Relaxed structures: ScAlSi

In ScAlSi, every Si atom was replaced by Ga, Ge or Sn. Each began in the structure of ScAlSi, and the atoms and the lattice relaxed within its symmetry.

ScAlSi (Cmcm), relaxed in PBEsol (our DFT code):
{"group": "Cmcm", "cell": {"a": 3.888, "b": 9.571, "c": 5.449}, "sites": [["Al", "4a", 0, 0, 0], ["Sc", "4c", 0, 0.3053, 0.75], ["Si", "4c", 0, 0.3929, 0.25]]}

ScAlSi (Cmcm), relaxed in WC (GPAW):
{"group": "Cmcm", "cell": {"a": 3.89, "b": 9.596, "c": 5.455}, "sites": [["Al", "4a", 0, 0, 0], ["Sc", "4c", 0, 0.3057, 0.75], ["Si", "4c", 0, 0.3922, 0.25]]}

ScAlSi (Cmcm), relaxed in r2SCAN-L (VASP):
{"group": "Cmcm", "cell": {"a": 3.868, "b": 9.68, "c": 5.453}, "sites": [["Al", "4a", 0, 0, 0], ["Sc", "4c", 0, 0.3066, 0.75], ["Si", "4c", 0, 0.3926, 0.25]]}

ScAlSi (Cmcm), relaxed in rSCAN (VASP):
{"group": "Cmcm", "cell": {"a": 3.88, "b": 9.691, "c": 5.47}, "sites": [["Al", "4a", 0, 0, 0], ["Sc", "4c", 0, 0.3051, 0.75], ["Si", "4c", 0, 0.394, 0.25]]}

ScAlSi (Cmcm), relaxed in HSE06 (our DFT code):
{"group": "Cmcm", "cell": {"a": 3.893, "b": 9.673, "c": 5.473}, "sites": [["Al", "4a", 0, 0, 0], ["Sc", "4c", 0, 0.3051, 0.75], ["Si", "4c", 0, 0.3942, 0.25]]}

ScAlGa (Cmcm), relaxed in PBEsol (our DFT code):
{"group": "Cmcm", "cell": {"a": 3.937, "b": 9.82, "c": 5.529}, "sites": [["Al", "4a", 0, 0, 0], ["Ga", "4c", 0, 0.3896, 0.25], ["Sc", "4c", 0, 0.3062, 0.75]]}

ScAlGa (Cmcm), relaxed in WC (GPAW):
{"group": "Cmcm", "cell": {"a": 3.963, "b": 9.831, "c": 5.543}, "sites": [["Al", "4a", 0, 0, 0], ["Ga", "4c", 0, 0.3872, 0.25], ["Sc", "4c", 0, 0.3074, 0.75]]}

ScAlGa (Cmcm), relaxed in r2SCAN-L (VASP):
{"group": "Cmcm", "cell": {"a": 3.932, "b": 9.9, "c": 5.537}, "sites": [["Al", "4a", 0, 0, 0], ["Ga", "4c", 0, 0.3911, 0.25], ["Sc", "4c", 0, 0.3061, 0.75]]}

ScAlGa (Cmcm), relaxed in rSCAN (VASP):
{"group": "Cmcm", "cell": {"a": 3.933, "b": 9.94, "c": 5.552}, "sites": [["Al", "4a", 0, 0, 0], ["Ga", "4c", 0, 0.3926, 0.25], ["Sc", "4c", 0, 0.3048, 0.75]]}

ScAlGa (Cmcm), relaxed in HSE06 (our DFT code):
{"group": "Cmcm", "cell": {"a": 3.96, "b": 9.955, "c": 5.572}, "sites": [["Al", "4a", 0, 0, 0], ["Ga", "4c", 0, 0.3931, 0.25], ["Sc", "4c", 0, 0.3039, 0.75]]}

ScAlGe (Cmcm), relaxed in WC (GPAW):
{"group": "Cmcm", "cell": {"a": 3.926, "b": 9.826, "c": 5.496}, "sites": [["Al", "4a", 0, 0, 0], ["Ge", "4c", 0, 0.3827, 0.25], ["Sc", "4c", 0, 0.3131, 0.75]]}

ScAlGe (Cmcm), relaxed in r2SCAN-L (VASP):
{"group": "Cmcm", "cell": {"a": 3.912, "b": 9.952, "c": 5.49}, "sites": [["Al", "4a", 0, 0, 0], ["Ge", "4c", 0, 0.383, 0.25], ["Sc", "4c", 0, 0.3148, 0.75]]}

ScAlGe (Cmcm), relaxed in rSCAN (VASP):
{"group": "Cmcm", "cell": {"a": 3.92, "b": 9.938, "c": 5.505}, "sites": [["Al", "4a", 0, 0, 0], ["Ge", "4c", 0, 0.3843, 0.25], ["Sc", "4c", 0, 0.3127, 0.75]]}

ScAlGe (Cmcm), relaxed in HSE06 (our DFT code):
{"group": "Cmcm", "cell": {"a": 3.923, "b": 9.952, "c": 5.51}, "sites": [["Al", "4a", 0, 0, 0], ["Ge", "4c", 0, 0.3839, 0.25], ["Sc", "4c", 0, 0.3138, 0.75]]}

ScAlSn (Cmcm), relaxed in PBEsol (our DFT code):
{"group": "Cmcm", "cell": {"a": 4.086, "b": 10.526, "c": 5.778}, "sites": [["Al", "4a", 0, 0, 0], ["Sc", "4c", 0, 0.3382, 0.75], ["Sn", "4c", 0, 0.3646, 0.25]]}

ScAlSn (Cmcm), relaxed in WC (GPAW):
{"group": "Cmcm", "cell": {"a": 4.087, "b": 10.541, "c": 5.781}, "sites": [["Al", "4a", 0, 0, 0], ["Sc", "4c", 0, 0.3388, 0.75], ["Sn", "4c", 0, 0.3641, 0.25]]}

ScAlSn (Cmcm), relaxed in r2SCAN-L (VASP):
{"group": "Cmcm", "cell": {"a": 4.074, "b": 10.761, "c": 5.803}, "sites": [["Al", "4a", 0, 0, 0], ["Sc", "4c", 0, 0.3408, 0.75], ["Sn", "4c", 0, 0.3654, 0.25]]}

ScAlSn (Cmcm), relaxed in rSCAN (VASP):
{"group": "Cmcm", "cell": {"a": 4.104, "b": 10.693, "c": 5.811}, "sites": [["Al", "4a", 0, 0, 0], ["Sc", "4c", 0, 0.3368, 0.75], ["Sn", "4c", 0, 0.3669, 0.25]]}

ScAlSn (Cmcm), relaxed in HSE06 (our DFT code):
{"group": "Cmcm", "cell": {"a": 4.1, "b": 10.7, "c": 5.803}, "sites": [["Al", "4a", 0, 0, 0], ["Sc", "4c", 0, 0.3379, 0.75], ["Sn", "4c", 0, 0.3662, 0.25]]}

ScAlGa (Cmcm), held on the lattice of ScAlSi, relaxed in r2SCAN (our DFT code):
{"group": "Cmcm", "cell": {"a": 3.887, "b": 9.688, "c": 5.476}, "sites": [["Al", "4a", 0, 0, 0], ["Ga", "4c", 0, 0.3916, 0.25], ["Sc", "4c", 0, 0.305, 0.75]]}

ScAlGa (Cmcm), held on the lattice of ScAlSi, relaxed in PBEsol (our DFT code):
{"group": "Cmcm", "cell": {"a": 3.888, "b": 9.571, "c": 5.449}, "sites": [["Al", "4a", 0, 0, 0], ["Ga", "4c", 0, 0.3891, 0.25], ["Sc", "4c", 0, 0.3063, 0.75]]}

ScAlGa (Cmcm), held on the lattice of ScAlSi, relaxed in WC (GPAW):
{"group": "Cmcm", "cell": {"a": 3.89, "b": 9.596, "c": 5.455}, "sites": [["Al", "4a", 0, 0, 0], ["Ga", "4c", 0, 0.3864, 0.25], ["Sc", "4c", 0, 0.3078, 0.75]]}

ScAlGa (Cmcm), held on the lattice of ScAlSi, relaxed in r2SCAN-L (VASP):
{"group": "Cmcm", "cell": {"a": 3.868, "b": 9.68, "c": 5.453}, "sites": [["Al", "4a", 0, 0, 0], ["Ga", "4c", 0, 0.3904, 0.25], ["Sc", "4c", 0, 0.3061, 0.75]]}

ScAlGa (Cmcm), held on the lattice of ScAlSi, relaxed in rSCAN (VASP):
{"group": "Cmcm", "cell": {"a": 3.88, "b": 9.69, "c": 5.47}, "sites": [["Al", "4a", 0, 0, 0], ["Ga", "4c", 0, 0.3924, 0.25], ["Sc", "4c", 0, 0.3046, 0.75]]}

ScAlGa (Cmcm), held on the lattice of ScAlSi, relaxed in HSE06 (our DFT code):
{"group": "Cmcm", "cell": {"a": 3.893, "b": 9.673, "c": 5.473}, "sites": [["Al", "4a", 0, 0, 0], ["Ga", "4c", 0, 0.3923, 0.25], ["Sc", "4c", 0, 0.3041, 0.75]]}
